Relaxed structures: Pnma PtSi(011) on R-3m RbSmSe2(11-20)

3 cells of PtSi(011) on 2 of RbSmSe2(11-20), with [1-11] along [2-201]; the film is strained by +4.7% and −3.9% in the plane and +0.0% along its normal. The learned potential PET-MAD placed the film on the substrate, for up to three pairs of terminations. DFT then relaxed up to 6 Å on each side of the interface, with the rest of the substrate held and the rest of the film rigid, and the same atoms of each slab alone.

The interface (48 Pt, 18 Rb, 36 Se, 48 Si and 18 Sm atoms), relaxed in r2SCAN+rVV10:
168
Lattice="-4.9525 7.9088 0 -9.905 -7.9088 0 0 0 44.8" pbc="T T F"
Rb -9.902 -7.906 7.296
Rb -7.426 0.003 7.296
Se -7.221 -5.394 7.519
Se -10.104 -2.516 7.519
Se -4.745 2.515 7.519
Se -7.628 5.393 7.519
Sm -12.378 -3.952 8.014
Sm -4.949 -3.952 8.014
Sm -8.664 -3.954 9.511
Sm -6.188 3.955 9.511
Rb -11.14 -0.001 9.57
Rb -3.712 -0.001 9.57
Se -11.074 -5.6 9.745
Se -6.258 -2.307 9.742
Se -8.598 2.309 9.745
Se -3.781 5.601 9.742
Se -7.416 -5.472 11.761
Se -9.916 -2.438 11.761
Rb -14.853 -0.001 11.813
Rb -7.424 -0.001 11.813
Se -4.939 2.437 11.761
Se -7.44 5.471 11.761
Sm -12.38 -3.953 11.868
Sm -4.951 -3.953 11.868
Se -11.143 -5.546 13.857
Sm -8.667 -3.954 13.857
Se -6.191 -2.362 13.857
Rb -11.143 0 13.857
Rb -3.714 0 13.857
Se -8.667 2.362 13.857
Sm -6.191 3.954 13.857
Se -3.714 5.546 13.857
Se -7.429 -5.546 16.001
Sm -4.952 -3.954 16.001
Se -9.905 -2.363 16.001
Rb -7.429 0 16.001
Rb 0 0 16.001
Se -4.952 2.362 16.001
Sm -2.476 3.954 16.001
Se -7.429 5.546 16.001
Se -11.143 -5.546 18.145
Sm -8.667 -3.954 18.145
Se -6.191 -2.362 18.145
Rb -11.143 0 18.145
Rb -3.714 0 18.145
Se -8.667 2.362 18.145
Sm -6.191 3.954 18.145
Se -3.714 5.546 18.145
Sm -2.493 3.912 20.249
Se -7.448 5.574 20.241
Rb -4.954 7.842 20.25
Se -7.418 -5.588 20.279
Sm -4.937 -3.919 20.289
Se -9.89 -2.384 20.302
Rb -7.441 0.051 20.285
Se -4.981 2.39 20.257
Se -11.124 -5.668 22.313
Sm -8.671 -4.023 22.347
Se -6.27 -2.368 22.407
Rb -11.08 -0.071 22.379
Rb -3.892 0.055 22.354
Sm -6.202 3.992 22.424
Se -3.656 5.447 22.392
Se -8.707 2.557 22.463
Rb -7.821 -0.085 24.223
Se -7.063 -5.562 24.345
Rb -14.444 0.091 24.297
Se -7.294 5.953 24.344
Sm -2.726 3.569 24.415
Se -10.163 -2.575 24.454
Se -5.229 2.275 24.498
Sm -4.794 -3.579 24.666
Si -1.955 -1.028 26.54
Si -5.454 -0.386 26.511
Si -8.649 2.075 26.493
Si -7.17 -5.409 26.623
Si -10.248 -3.307 26.634
Si -3.939 5.162 26.564
Pt -6.325 2.006 27.328
Pt -8.019 -3.198 27.508
Pt -10.41 0.767 27.534
Pt -2.132 3.309 27.485
Pt -4.697 7.328 27.512
Pt -9.331 -5.612 27.628
Pt -3.619 0.852 27.638
Pt -5.365 -4.272 27.68
Pt -3.815 -1.974 27.653
Pt -11.923 -1.695 27.726
Pt -7.68 -0.354 27.662
Pt -6.026 4.891 27.879
Si -9.626 -1.456 28.43
Si -12.684 0.568 28.388
Si -1.367 1.098 28.401
Si -4.399 3.11 28.363
Si -7.976 3.676 28.405
Si -6.113 -2.035 28.502
Si -6.936 1.189 29.473
Si -8.625 -4.062 29.618
Si -12.166 -3.393 29.575
Si -3.897 -0.727 29.638
Si -10.491 1.849 29.624
Si -5.327 6.497 29.647
Pt -10.546 -5.145 30.403
Pt -8.845 0.141 30.449
Pt -4.726 1.434 30.446
Pt -6.371 -3.87 30.464
Pt -12.976 -1.231 30.51
Pt -7.243 5.394 30.498
Pt -10.239 -2.29 30.706
Pt -1.996 0.355 30.732
Pt -12.725 1.602 30.664
Pt -8.566 2.962 30.697
Pt -4.461 4.236 30.697
Pt -6.105 -1.013 30.771
Si -9.641 -7.439 31.591
Si -4.469 -2.766 31.59
Si -7.996 -2.179 31.593
Si -11.057 -0.111 31.575
Si -2.813 2.536 31.575
Si -6.331 3.076 31.585
Si -6.895 -4.725 32.657
Si -10.445 -4.169 32.656
Si -13.498 -2.088 32.657
Si -2.191 -1.533 32.656
Si -5.244 0.548 32.657
Si -8.794 1.103 32.656
Pt -8.807 -5.889 33.513
Pt -11.252 -1.995 33.541
Pt -7.156 -0.617 33.513
Pt -2.998 0.642 33.541
Pt -9.601 3.278 33.541
Pt -5.505 4.656 33.513
Pt -8.513 -3.075 33.798
Pt -4.368 -1.771 33.795
Pt -10.972 0.866 33.795
Pt -6.862 2.198 33.798
Pt -2.718 3.502 33.795
Pt -5.211 7.47 33.798
Si -6.264 -2.888 34.676
Si -9.351 -0.888 34.662
Si -12.868 -0.252 34.676
Si -1.097 1.748 34.662
Si -4.614 2.384 34.676
Si -7.7 4.384 34.662
Si -8.749 -4.87 35.799
Si -11.837 -2.826 35.813
Si -3.583 -0.189 35.813
Si -7.099 0.403 35.799
Si -10.186 2.447 35.813
Si -5.448 5.676 35.799
Pt -9.569 -2.634 36.58
Pt -5.51 -1.358 36.556
Pt -1.315 0.002 36.58
Pt -12.113 1.278 36.556
Pt -7.919 2.639 36.58
Pt -3.859 3.914 36.556
Pt -10.997 -5.069 36.763
Pt -6.846 -3.754 36.802
Pt -13.449 -1.117 36.802
Pt -9.347 0.204 36.763
Pt -5.195 1.519 36.802
Pt -7.696 5.476 36.763
Si -9.329 -6.753 37.593
Si -4.601 -3.655 37.636
Si -7.678 -1.48 37.593
Si -11.204 -1.018 37.636
Si -2.95 1.618 37.636
Si -6.027 3.793 37.593

The strained slab of Pnma PtSi(011) alone (48 Pt and 48 Si atoms), relaxed in r2SCAN+rVV10:
96
Lattice="-4.9525 7.9088 0 -9.905 -7.9088 0 0 0 24" pbc="T T F"
Si -7.197 -5.444 6.411
Si -10.253 -3.353 6.395
Si -1.998 -0.717 6.395
Si -5.546 -0.171 6.411
Si -8.602 1.92 6.395
Si -3.895 5.101 6.411
Pt -8.021 -3.204 7.356
Pt -3.855 -1.876 7.391
Pt -10.459 0.76 7.391
Pt -6.37 2.068 7.356
Pt -2.204 3.397 7.391
Pt -4.72 7.341 7.356
Pt -9.394 -5.58 7.551
Pt -11.953 -1.675 7.553
Pt -7.743 -0.308 7.551
Pt -3.699 0.961 7.553
Pt -10.302 3.597 7.553
Pt -6.092 4.965 7.551
Si -6.12 -2.055 8.267
Si -9.665 -1.498 8.255
Si -12.723 0.582 8.267
Si -1.411 1.139 8.255
Si -4.469 3.218 8.267
Si -8.014 3.775 8.255
Si -8.628 -4.094 9.44
Si -12.152 -3.386 9.45
Si -3.897 -0.75 9.45
Si -6.977 1.178 9.44
Si -10.501 1.887 9.45
Si -5.327 6.451 9.44
Pt -10.541 -5.145 10.337
Pt -8.89 0.128 10.337
Pt -7.239 5.4 10.337
Pt -6.393 -3.872 10.354
Pt -12.996 -1.236 10.354
Pt -4.742 1.4 10.354
Pt -10.251 -2.291 10.569
Pt -6.124 -1.045 10.561
Pt -1.997 0.346 10.569
Pt -12.728 1.591 10.561
Pt -8.6 2.982 10.568
Pt -4.473 4.227 10.561
Si -9.655 -7.463 11.447
Si -4.478 -2.749 11.438
Si -8.005 -2.19 11.447
Si -11.081 -0.113 11.438
Si -2.827 2.523 11.438
Si -6.354 3.082 11.447
Si -6.91 -4.73 12.519
Si -10.46 -4.175 12.518
Si -13.513 -2.094 12.519
Si -2.206 -1.538 12.518
Si -5.259 0.543 12.519
Si -8.809 1.098 12.518
Pt -8.822 -5.895 13.375
Pt -11.267 -2 13.403
Pt -7.171 -0.622 13.375
Pt -3.013 0.636 13.403
Pt -9.616 3.272 13.403
Pt -5.521 4.651 13.375
Pt -8.528 -3.08 13.66
Pt -4.384 -1.776 13.657
Pt -10.987 0.86 13.657
Pt -6.877 2.192 13.66
Pt -2.733 3.497 13.657
Pt -5.226 7.465 13.66
Si -6.28 -2.894 14.538
Si -9.366 -0.894 14.524
Si -12.883 -0.257 14.538
Si -1.112 1.743 14.524
Si -4.629 2.379 14.538
Si -7.715 4.379 14.524
Si -8.764 -4.875 15.661
Si -11.852 -2.831 15.675
Si -3.598 -0.195 15.675
Si -7.114 0.398 15.661
Si -10.201 2.441 15.675
Si -5.463 5.67 15.661
Pt -9.585 -2.639 16.442
Pt -5.525 -1.363 16.418
Pt -1.33 -0.003 16.442
Pt -12.129 1.273 16.418
Pt -7.934 2.634 16.442
Pt -3.874 3.909 16.418
Pt -11.012 -5.074 16.625
Pt -9.362 0.198 16.625
Pt -7.711 5.471 16.625
Pt -6.861 -3.759 16.664
Pt -13.464 -1.123 16.664
Pt -5.21 1.513 16.664
Si -9.344 -6.758 17.454
Si -4.616 -3.66 17.498
Si -7.693 -1.485 17.454
Si -11.219 -1.024 17.498
Si -2.965 1.612 17.498
Si -6.043 3.787 17.454
